Relaxed surfaces of Cd2OS (Pna21)

Miller indices refer to the conventional cell with roughly a = 6.6 Å, b = 7.8 Å, c = 6.2 Å. A slab's termination, or an adsorbate's site, needn't be the most stable one. Unless it was free, the lattice is the bulk crystal's, which may come from another functional.

A (010) slab (24 Cd, 12 O and 12 S atoms), relaxed in r2SCAN+rVV10 with the first 22 atoms held:
48
Lattice="6.2192 0 0 0 6.7327 0 0 0 35.686" pbc="T T F"
O 6.197 3.879 13.04
S 3.088 6.038 13.123
Cd 2.151 3.691 13.221
Cd 5.26 3.042 14.828
S 6.198 0.694 14.926
O 3.087 2.854 15.009
Cd 2.52 0.744 15.148
Cd 2.52 4.11 16.719
S 6.198 4.061 16.942
O 3.087 6.22 16.859
Cd 5.26 6.408 17.04
Cd 2.151 0.325 18.646
S 3.088 2.672 18.744
O 6.197 0.512 18.827
Cd 5.63 2.622 18.967
Cd 5.63 5.989 20.538
O 6.197 3.879 20.677
S 3.088 6.038 20.761
Cd 2.151 3.691 20.859
Cd 5.26 3.042 22.465
S 6.198 0.694 22.563
O 3.087 2.854 22.646
S 6.151 0.415 7.015
O 3.144 2.842 7.494
Cd 5.218 2.596 7.593
Cd 2.179 1.009 7.776
Cd 2.536 4.197 9.032
O 3.075 6.303 9.183
S 0.009 4.036 9.343
Cd 5.276 6.391 9.28
Cd 2.168 0.348 11.036
O 6.189 0.484 11.117
S 3.081 2.705 11.104
Cd 5.612 2.59 11.365
Cd 5.635 5.993 12.866
Cd 2.525 0.74 22.82
Cd 2.503 4.143 24.321
S 6.19 4.027 24.582
O 3.08 6.249 24.569
Cd 5.278 6.385 24.65
S 3.119 2.696 26.343
Cd 2.166 0.342 26.406
O 6.185 0.43 26.503
Cd 5.646 2.535 26.654
Cd 5.288 5.724 27.91
Cd 2.109 4.137 28.093
O 0.034 3.891 28.192
S 3.042 6.317 28.671
